Relaxed crystal structures

Sr2YbTaO6 (P21/c), relaxed in r2SCAN:
{"group": "P2_1/c", "cell": {"a": 5.789, "b": 5.831, "c": 10.049, "beta": 125.38}, "sites": [["Sr", "4e", 0.2427, 0.0326, 0.7499], ["Yb", "2a", 0, 0, 0], ["Ta", "2d", 0.5, 0, 0.5], ["O", "4e", 0.1897, 0.2025, 0.4618], ["O", "4e", 0.258, 0.7266, 0.4575], ["O", "4e", 0.3393, 0.0215, 0.2633]]}

YbFeO3 (R3c), relaxed in r2SCAN:
{"group": "R3c", "cell": {"a": 5.405, "c": 13.665}, "sites": [["Yb", "6a", 0, 0, 0.28], ["Fe", "6a", 0, 0, 0.0026], ["O", "18b", 0.0663, 0.3469, 0.0682]]}

YbFeO3 (Pnma), relaxed in r2SCAN:
{"group": "Pbnm", "cell": {"a": 5.22, "b": 5.561, "c": 7.539}, "sites": [["Yb", "4c", 0.9783, 0.0719, 0.25], ["Fe", "4b", 0, 0.5, 0], ["O", "4c", 0.1188, 0.4565, 0.25], ["O", "8d", 0.6911, 0.3055, 0.0609]]}

YbMnSiO5 (P-1), relaxed in r2SCAN:
{"group": "P-1", "cell": {"a": 5.361, "b": 5.467, "c": 6.74, "alpha": 105.81, "beta": 99.77, "gamma": 106.42}, "sites": [["Yb", "2i", 0.3575, 0.6872, 0.2198], ["Mn", "1a", 0, 0, 0], ["Mn", "1b", 0, 0, 0.5], ["Si", "2i", 0.2978, 0.6626, 0.7395], ["O", "2i", 0.051, 0.6569, 0.854], ["O", "2i", 0.0829, 0.9208, 0.2442], ["O", "2i", 0.2699, 0.3631, 0.5871], ["O", "2i", 0.3165, 0.869, 0.6028], ["O", "2i", 0.4373, 0.2622, 0.0624]]}

YbFeSiO5 (P-1), relaxed in r2SCAN:
{"group": "P-1", "cell": {"a": 5.339, "b": 5.536, "c": 6.767, "alpha": 105.54, "beta": 100.06, "gamma": 107.56}, "sites": [["Yb", "2i", 0.3502, 0.6907, 0.2195], ["Fe", "1a", 0, 0, 0], ["Fe", "1b", 0, 0, 0.5], ["Si", "2i", 0.3115, 0.6629, 0.7418], ["O", "2i", 0.0671, 0.6496, 0.8593], ["O", "2i", 0.0867, 0.9285, 0.249], ["O", "2i", 0.2834, 0.366, 0.594], ["O", "2i", 0.3238, 0.866, 0.6057], ["O", "2i", 0.4149, 0.2534, 0.0589]]}

Yb2MnFeO6 (P21/c), relaxed in r2SCAN:
{"group": "P2_1/c", "cell": {"a": 7.469, "b": 5.245, "c": 5.533, "beta": 90.29}, "sites": [["Yb", "4e", 0.2485, 0.984, 0.0676], ["Fe", "2c", 0, 0, 0.5], ["Mn", "2d", 0.5, 0, 0.5], ["O", "4e", 0.2589, 0.1051, 0.465], ["O", "4e", 0.0507, 0.6911, 0.3057], ["O", "4e", 0.445, 0.6968, 0.3018]]}

YbNbSiO5 (P-1), relaxed in r2SCAN:
{"group": "P-1", "cell": {"a": 5.411, "b": 5.648, "c": 7.281, "alpha": 104.17, "beta": 102.11, "gamma": 106.7}, "sites": [["Yb", "2i", 0.3594, 0.6815, 0.1996], ["Nb", "1a", 0, 0, 0], ["Nb", "1b", 0, 0, 0.5], ["Si", "2i", 0.3059, 0.6705, 0.7514], ["O", "2i", 0.067, 0.6489, 0.8611], ["O", "2i", 0.095, 0.9314, 0.2512], ["O", "2i", 0.2765, 0.3882, 0.6073], ["O", "2i", 0.3161, 0.8868, 0.6384], ["O", "2i", 0.4185, 0.2545, 0.0638]]}

YbPaO3 (Pnma), relaxed in r2SCAN:
{"group": "Pbnm", "cell": {"a": 5.849, "b": 6.061, "c": 8.539}, "sites": [["Yb", "4c", 0.984, 0.0501, 0.25], ["Pa", "4b", 0, 0.5, 0], ["O", "4c", 0.1413, 0.4268, 0.25], ["O", "8d", 0.6878, 0.3093, 0.0765]]}

YbVO2 (Fd-3m), relaxed in r2SCAN:
{"group": "Fd-3m", "origin": 2, "cell": {"a": 9.047}, "sites": [["Yb", "16c", 0, 0, 0], ["V", "16d", 0.5, 0.5, 0.5], ["O", "32e", 0.2595, 0.2595, 0.2595]]}
